Relaxed structures from a DFT study of MoOCl2 adsorbed on Si-terminated hexagonal MoSi2(10-11)

They can include metastable forms and reference structures, such as a clean host or a free molecule. Learned potentials proposed many of the starting structures, and made any amorphous part.

A slab (Cl2Mo19OSi42), relaxed in rev-vdW-DF2 with the first 27 atoms held:
64
Lattice="10.3614 0 0 -1.1248 10.3002 0 0 0 22.5" pbc="T T F"
Si 4.466 0.665 6
Si 9.451 2.389 6.018
Si 7.545 4.098 6
Si 2.169 5.822 6.018
Si 0.262 7.532 6
Si 5.248 9.255 6.018
Si 1.502 1.751 6.596
Si 4.58 5.184 6.596
Si 7.659 8.617 6.596
Si 7.383 1.099 7.139
Mo 5.476 2.832 7.148
Si 0.1 4.532 7.139
Mo 8.555 6.265 7.148
Si 3.179 7.965 7.139
Mo 1.273 9.699 7.148
Mo 9.818 0.487 7.717
Mo 2.536 3.92 7.717
Mo 5.614 7.354 7.717
Si 3.408 1.566 8.296
Mo 8.417 3.292 8.287
Si 6.487 4.999 8.296
Mo 1.134 6.726 8.287
Si -0.796 8.433 8.296
Mo 4.213 10.159 8.287
Si 0.491 2.657 8.839
Si 3.57 6.09 8.839
Si 6.649 9.524 8.839
Si 1.381 0.368 9.385
Si 6.364 2.124 9.405
Si 4.469 3.808 9.384
Si 9.456 5.506 9.409
Si 7.546 7.232 9.381
Si 2.158 8.972 9.414
Si 1.493 4.886 10.042
Si 4.532 8.343 10.034
Si 8.773 1.447 10.056
Mo 2.354 2.547 10.481
Mo 5.448 6.013 10.497
Si 0.09 7.637 10.537
Si 4.27 0.835 10.57
Si 7.366 4.26 10.579
Mo 8.486 9.321 10.635
Mo 6.665 0.24 11.091
Mo 2.502 7.034 11.134
Mo 9.804 3.574 11.175
Mo 5.269 3.076 11.633
Mo 8.38 6.447 11.629
Mo 1.103 9.893 11.604
Si 3.304 4.675 11.841
Si 6.321 8.225 11.826
Si 0.319 1.217 11.871
Si 7.66 2.398 12.23
Si 0.453 5.732 12.21
Si 3.518 9.255 12.236
Si 8.574 0.076 12.747
Si 3.241 1.716 12.833
Si 1.487 3.39 12.875
Si 5.911 5.104 12.937
Si 4.424 6.928 12.867
Si -0.471 8.452 12.886
O 7.409 5.796 13.378
Mo 7.755 7.841 13.799
Cl 7.701 10.118 14.907
Cl 7.369 7.126 15.977

A slab (Cl2Mo19OSi42), relaxed in rev-vdW-DF2 with the first 27 atoms held:
64
Lattice="10.3614 0 0 -1.1248 10.3002 0 0 0 22.5" pbc="T T F"
Si 4.466 0.665 6
Si 9.451 2.389 6.018
Si 7.545 4.098 6
Si 2.169 5.822 6.018
Si 0.262 7.532 6
Si 5.248 9.255 6.018
Si 1.502 1.751 6.596
Si 4.58 5.184 6.596
Si 7.659 8.617 6.596
Si 7.383 1.099 7.139
Mo 5.476 2.832 7.148
Si 0.1 4.532 7.139
Mo 8.555 6.265 7.148
Si 3.179 7.965 7.139
Mo 1.273 9.699 7.148
Mo 9.818 0.487 7.717
Mo 2.536 3.92 7.717
Mo 5.614 7.354 7.717
Si 3.408 1.566 8.296
Mo 8.417 3.292 8.287
Si 6.487 4.999 8.296
Mo 1.134 6.726 8.287
Si -0.796 8.433 8.296
Mo 4.213 10.159 8.287
Si 0.491 2.657 8.839
Si 3.57 6.09 8.839
Si 6.649 9.524 8.839
Si 1.391 0.371 9.369
Si 6.362 2.091 9.423
Si 4.461 3.807 9.378
Si 9.442 5.548 9.442
Si 7.54 7.232 9.386
Si 2.167 8.971 9.422
Si 8.769 1.466 10.08
Si 1.471 4.92 10.086
Si 4.582 8.355 10.078
Mo 2.3 2.561 10.511
Mo 5.462 5.99 10.498
Mo 8.508 9.399 10.472
Si 4.265 0.832 10.575
Si 7.316 4.227 10.563
Si 0.081 7.699 10.563
Mo 6.72 0.2 11.206
Mo 9.764 3.624 11.196
Mo 2.54 7.061 11.153
Mo 5.217 3.033 11.611
Mo 1.062 9.9 11.598
Mo 8.39 6.523 11.701
Si 0.301 1.246 11.836
Si 6.457 8.145 11.806
Si 3.274 4.67 11.873
Si 3.47 9.323 12.248
Si 7.595 2.402 12.377
Si 0.571 6.104 12.375
Si 8.783 0.006 12.814
Si 3.202 1.683 12.84
Si 4.56 6.932 12.85
Si 9.401 8.671 12.828
Si 1.458 3.411 12.941
Si 5.888 4.998 12.928
O 7.503 5.441 13.339
Mo 9.353 4.676 13.497
Cl 8.076 2.687 14.585
Cl -0.045 5.124 15.575

A slab (Cl2Mo19OSi42), relaxed in rev-vdW-DF2 with the first 27 atoms held:
64
Lattice="10.3614 0 0 -1.1248 10.3002 0 0 0 22.5" pbc="T T F"
Si 4.466 0.665 6
Si 9.451 2.389 6.018
Si 7.545 4.098 6
Si 2.169 5.822 6.018
Si 0.262 7.532 6
Si 5.248 9.255 6.018
Si 1.502 1.751 6.596
Si 4.58 5.184 6.596
Si 7.659 8.617 6.596
Si 7.383 1.099 7.139
Mo 5.476 2.832 7.148
Si 0.1 4.532 7.139
Mo 8.555 6.265 7.148
Si 3.179 7.965 7.139
Mo 1.273 9.699 7.148
Mo 9.818 0.487 7.717
Mo 2.536 3.92 7.717
Mo 5.614 7.354 7.717
Si 3.408 1.566 8.296
Mo 8.417 3.292 8.287
Si 6.487 4.999 8.296
Mo 1.134 6.726 8.287
Si -0.796 8.433 8.296
Mo 4.213 10.159 8.287
Si 0.491 2.657 8.839
Si 3.57 6.09 8.839
Si 6.649 9.524 8.839
Si 1.391 0.371 9.369
Si 6.362 2.091 9.423
Si 4.461 3.807 9.378
Si 9.443 5.547 9.442
Si 7.54 7.232 9.386
Si 2.167 8.972 9.422
Si 8.769 1.466 10.08
Si 1.471 4.92 10.086
Si 4.582 8.355 10.078
Mo 2.299 2.561 10.512
Mo 5.462 5.99 10.498
Mo 8.507 9.399 10.472
Si 4.265 0.832 10.576
Si 7.316 4.227 10.563
Si 0.081 7.699 10.563
Mo 6.72 0.2 11.207
Mo 9.763 3.624 11.196
Mo 2.539 7.062 11.153
Mo 5.216 3.034 11.611
Mo 1.062 9.901 11.599
Mo 8.39 6.523 11.7
Si 0.301 1.246 11.836
Si 6.457 8.145 11.806
Si 3.274 4.67 11.873
Si 3.47 9.323 12.248
Si 7.595 2.402 12.378
Si 0.57 6.106 12.376
Si 8.783 0.006 12.814
Si 3.2 1.684 12.841
Si 4.559 6.932 12.85
Si 9.4 8.671 12.829
Si 1.456 3.412 12.942
Si 5.888 4.999 12.927
O 7.502 5.443 13.339
Mo 9.352 4.677 13.497
Cl 8.077 2.688 14.585
Cl -0.053 5.138 15.576
